Relaxed structures from a DFT study of HCl adsorbed on Ni(111)

They can include metastable forms and reference structures, such as a clean host or a free molecule. Learned potentials proposed many of the starting structures, and made any amorphous part.

A slab (ClHNi64, net moment 39.6 μB), relaxed in rev-vdW-DF2 with the first 32 atoms held:
66
Lattice="9.8909 0 0 -4.9455 8.5658 0 0 0 22.5" pbc="T T F"
Ni 0 0 6
Ni 2.473 0 6
Ni 4.946 0 6
Ni 7.418 0 6
Ni -1.236 2.141 6
Ni 1.236 2.141 6
Ni 3.709 2.141 6
Ni 6.182 2.141 6
Ni -2.473 4.283 6
Ni 0 4.283 6
Ni 2.473 4.283 6
Ni 4.946 4.283 6
Ni -3.709 6.424 6
Ni -1.236 6.424 6
Ni 1.236 6.424 6
Ni 3.709 6.424 6
Ni 0 1.428 8.019
Ni 2.473 1.428 8.019
Ni 4.946 1.428 8.019
Ni 7.418 1.428 8.019
Ni -1.236 3.569 8.019
Ni 1.236 3.569 8.019
Ni 3.709 3.569 8.019
Ni 6.182 3.569 8.019
Ni -2.473 5.71 8.019
Ni 0 5.71 8.019
Ni 2.473 5.71 8.019
Ni 4.946 5.71 8.019
Ni -3.709 7.852 8.019
Ni -1.236 7.852 8.019
Ni 1.236 7.852 8.019
Ni 3.709 7.852 8.019
Ni 1.233 0.708 10.044
Ni 3.713 0.713 10.027
Ni 6.187 0.713 10.029
Ni 8.666 0.707 10.048
Ni 0.003 2.853 10.027
Ni 2.478 2.853 10.027
Ni 4.949 2.853 10.031
Ni 7.421 2.852 10.03
Ni -1.233 4.995 10.032
Ni 1.241 4.994 10.032
Ni 3.714 4.995 10.029
Ni 6.184 4.995 10.03
Ni -2.47 7.136 10.028
Ni 0.003 7.136 10.032
Ni 2.476 7.136 10.029
Ni 4.949 7.145 10.048
Ni 3.712 2.14 12.031
Ni 6.183 2.14 12.029
Ni -1.238 2.152 12.02
Ni 1.246 2.154 12.012
Ni -2.47 4.281 12.029
Ni 0.003 4.283 12.029
Ni 2.476 4.279 12.03
Ni 4.948 4.28 12.029
Ni -3.697 6.412 12.021
Ni -1.231 6.421 12.03
Ni 1.237 6.421 12.03
Ni 3.702 6.412 12.02
Ni -2.454 8.563 12.014
Ni 0.002 8.565 12.029
Ni 2.461 8.561 12.021
Ni 4.946 8.563 12.115
H 1.204 0.819 14.554
Cl 0.134 0.079 14.672

A slab (ClHNi64, net moment 39.6 μB), relaxed in rev-vdW-DF2 with the first 32 atoms held:
66
Lattice="9.8909 0 0 -4.9455 8.5658 0 0 0 22.5" pbc="T T F"
Ni 0 0 6
Ni 2.473 0 6
Ni 4.946 0 6
Ni 7.418 0 6
Ni -1.236 2.141 6
Ni 1.236 2.141 6
Ni 3.709 2.141 6
Ni 6.182 2.141 6
Ni -2.473 4.283 6
Ni 0 4.283 6
Ni 2.473 4.283 6
Ni 4.946 4.283 6
Ni -3.709 6.424 6
Ni -1.236 6.424 6
Ni 1.236 6.424 6
Ni 3.709 6.424 6
Ni 0 1.428 8.019
Ni 2.473 1.428 8.019
Ni 4.946 1.428 8.019
Ni 7.418 1.428 8.019
Ni -1.236 3.569 8.019
Ni 1.236 3.569 8.019
Ni 3.709 3.569 8.019
Ni 6.182 3.569 8.019
Ni -2.473 5.71 8.019
Ni 0 5.71 8.019
Ni 2.473 5.71 8.019
Ni 4.946 5.71 8.019
Ni -3.709 7.852 8.019
Ni -1.236 7.852 8.019
Ni 1.236 7.852 8.019
Ni 3.709 7.852 8.019
Ni 1.232 0.707 10.049
Ni 3.712 0.713 10.029
Ni 6.187 0.713 10.029
Ni 8.666 0.708 10.048
Ni 0.004 2.853 10.029
Ni 2.477 2.852 10.029
Ni 4.949 2.853 10.031
Ni 7.422 2.852 10.029
Ni -1.233 4.995 10.032
Ni 1.241 4.994 10.032
Ni 3.714 4.993 10.026
Ni 6.184 4.994 10.028
Ni -2.469 7.137 10.028
Ni 0.004 7.136 10.032
Ni 2.476 7.137 10.027
Ni 4.949 7.145 10.044
Ni 3.713 2.141 12.029
Ni 6.184 2.141 12.029
Ni -1.238 2.154 12.02
Ni 1.244 2.154 12.02
Ni -2.471 4.282 12.029
Ni 0.003 4.285 12.03
Ni 2.478 4.282 12.03
Ni 4.948 4.281 12.031
Ni -3.697 6.41 12.015
Ni -1.231 6.421 12.03
Ni 1.238 6.421 12.03
Ni 3.703 6.41 12.012
Ni -2.456 8.562 12.021
Ni 0.003 8.565 12.029
Ni 2.462 8.561 12.019
Ni 0.003 0 12.117
H 4.667 7.171 14.606
Cl 4.933 8.448 14.662

A slab (ClHNi64, net moment 39.6 μB), relaxed in rev-vdW-DF2 with the first 32 atoms held:
66
Lattice="9.8909 0 0 -4.9455 8.5658 0 0 0 22.5" pbc="T T F"
Ni 0 0 6
Ni 2.473 0 6
Ni 4.946 0 6
Ni 7.418 0 6
Ni -1.236 2.141 6
Ni 1.236 2.141 6
Ni 3.709 2.141 6
Ni 6.182 2.141 6
Ni -2.473 4.283 6
Ni 0 4.283 6
Ni 2.473 4.283 6
Ni 4.946 4.283 6
Ni -3.709 6.424 6
Ni -1.236 6.424 6
Ni 1.236 6.424 6
Ni 3.709 6.424 6
Ni 0 1.428 8.019
Ni 2.473 1.428 8.019
Ni 4.946 1.428 8.019
Ni 7.418 1.428 8.019
Ni -1.236 3.569 8.019
Ni 1.236 3.569 8.019
Ni 3.709 3.569 8.019
Ni 6.182 3.569 8.019
Ni -2.473 5.71 8.019
Ni 0 5.71 8.019
Ni 2.473 5.71 8.019
Ni 4.946 5.71 8.019
Ni -3.709 7.852 8.019
Ni -1.236 7.852 8.019
Ni 1.236 7.852 8.019
Ni 3.709 7.852 8.019
Ni 1.239 0.711 10.027
Ni 3.712 0.712 10.032
Ni 6.186 0.712 10.032
Ni 8.66 0.711 10.027
Ni 0.004 2.862 10.044
Ni 2.477 2.854 10.028
Ni 4.949 2.853 10.032
Ni 7.422 2.854 10.027
Ni -1.225 4.99 10.049
Ni 1.232 4.99 10.048
Ni 3.712 4.996 10.029
Ni 6.187 4.996 10.03
Ni -2.469 7.135 10.029
Ni 0.004 7.136 10.029
Ni 2.477 7.135 10.029
Ni 4.949 7.136 10.031
Ni 4.949 0.002 12.03
Ni 1.249 2.127 12.014
Ni 3.714 2.139 12.03
Ni 6.183 2.139 12.029
Ni 8.649 2.127 12.013
Ni 2.49 4.279 12.021
Ni 4.949 4.282 12.029
Ni 7.408 4.279 12.02
Ni -3.707 6.424 12.029
Ni -1.238 6.437 12.021
Ni 1.244 6.437 12.02
Ni 3.713 6.424 12.029
Ni -4.943 8.564 12.031
Ni -2.471 8.565 12.029
Ni 2.478 8.564 12.03
Ni 0.003 4.284 12.116
H -0.037 2.847 14.581
Cl 0.017 4.149 14.666

A slab (ClHNi64, net moment 39.6 μB), relaxed in rev-vdW-DF2 with the first 32 atoms held:
66
Lattice="9.8909 0 0 -4.9455 8.5658 0 0 0 22.5" pbc="T T F"
Ni 0 0 6
Ni 2.473 0 6
Ni 4.946 0 6
Ni 7.418 0 6
Ni -1.236 2.141 6
Ni 1.236 2.141 6
Ni 3.709 2.141 6
Ni 6.182 2.141 6
Ni -2.473 4.283 6
Ni 0 4.283 6
Ni 2.473 4.283 6
Ni 4.946 4.283 6
Ni -3.709 6.424 6
Ni -1.236 6.424 6
Ni 1.236 6.424 6
Ni 3.709 6.424 6
Ni 0 1.428 8.019
Ni 2.473 1.428 8.019
Ni 4.946 1.428 8.019
Ni 7.418 1.428 8.019
Ni -1.236 3.569 8.019
Ni 1.236 3.569 8.019
Ni 3.709 3.569 8.019
Ni 6.182 3.569 8.019
Ni -2.473 5.71 8.019
Ni 0 5.71 8.019
Ni 2.473 5.71 8.019
Ni 4.946 5.71 8.019
Ni -3.709 7.852 8.019
Ni -1.236 7.852 8.019
Ni 1.236 7.852 8.019
Ni 3.709 7.852 8.019
Ni 1.248 0.708 10.049
Ni 3.705 0.708 10.048
Ni 6.184 0.713 10.029
Ni 8.659 0.713 10.03
Ni 0.003 2.852 10.029
Ni 2.477 2.853 10.029
Ni 4.95 2.852 10.029
Ni 7.422 2.853 10.031
Ni -1.234 4.994 10.027
Ni 1.24 4.995 10.032
Ni 3.714 4.994 10.032
Ni 6.187 4.994 10.027
Ni -2.469 7.145 10.044
Ni 0.004 7.137 10.028
Ni 2.476 7.136 10.032
Ni 4.949 7.137 10.027
Ni -1.234 2.141 12.029
Ni 6.186 2.141 12.029
Ni 1.235 2.154 12.02
Ni 3.717 2.154 12.02
Ni -2.47 4.281 12.031
Ni 0.002 4.282 12.029
Ni 2.476 4.285 12.03
Ni 4.95 4.282 12.03
Ni -1.224 6.409 12.014
Ni 1.242 6.421 12.03
Ni 3.711 6.421 12.029
Ni 6.176 6.41 12.013
Ni 0.017 8.562 12.021
Ni 2.476 8.565 12.029
Ni 4.935 8.562 12.02
Ni 2.476 0.001 12.116
H -2.575 7.147 14.59
Cl -2.46 8.445 14.663

A slab (ClHNi64, net moment 39.6 μB), relaxed in rev-vdW-DF2 with the first 32 atoms held:
66
Lattice="9.8909 0 0 -4.9455 8.5658 0 0 0 22.5" pbc="T T F"
Ni 0 0 6
Ni 2.473 0 6
Ni 4.946 0 6
Ni 7.418 0 6
Ni -1.236 2.141 6
Ni 1.236 2.141 6
Ni 3.709 2.141 6
Ni 6.182 2.141 6
Ni -2.473 4.283 6
Ni 0 4.283 6
Ni 2.473 4.283 6
Ni 4.946 4.283 6
Ni -3.709 6.424 6
Ni -1.236 6.424 6
Ni 1.236 6.424 6
Ni 3.709 6.424 6
Ni 0 1.428 8.019
Ni 2.473 1.428 8.019
Ni 4.946 1.428 8.019
Ni 7.418 1.428 8.019
Ni -1.236 3.569 8.019
Ni 1.236 3.569 8.019
Ni 3.709 3.569 8.019
Ni 6.182 3.569 8.019
Ni -2.473 5.71 8.019
Ni 0 5.71 8.019
Ni 2.473 5.71 8.019
Ni 4.946 5.71 8.019
Ni -3.709 7.852 8.019
Ni -1.236 7.852 8.019
Ni 1.236 7.852 8.019
Ni 3.709 7.852 8.019
Ni 1.24 0.713 10.027
Ni 3.714 0.713 10.029
Ni 6.193 0.707 10.049
Ni 8.651 0.707 10.044
Ni 0.006 2.853 10.027
Ni 2.477 2.853 10.031
Ni 4.949 2.852 10.03
Ni 7.421 2.853 10.027
Ni -1.232 4.994 10.032
Ni 1.241 4.995 10.029
Ni 3.711 4.995 10.029
Ni 6.185 4.995 10.032
Ni -2.469 7.136 10.032
Ni 0.004 7.136 10.029
Ni 2.476 7.145 10.048
Ni 4.949 7.136 10.028
Ni 2.475 -0.001 12.029
Ni 1.24 2.14 12.031
Ni 3.711 2.14 12.029
Ni -1.227 2.154 12.012
Ni 6.18 2.153 12.02
Ni -2.469 4.283 12.029
Ni 0.004 4.28 12.03
Ni 2.475 4.28 12.029
Ni 4.948 4.281 12.029
Ni -3.704 6.421 12.03
Ni -1.236 6.421 12.03
Ni 1.23 6.412 12.02
Ni 3.721 6.412 12.021
Ni -4.926 8.563 12.014
Ni -0.012 8.561 12.021
Ni 2.474 8.563 12.116
H 8.602 0.788 14.624
Cl 7.52 0.061 14.665
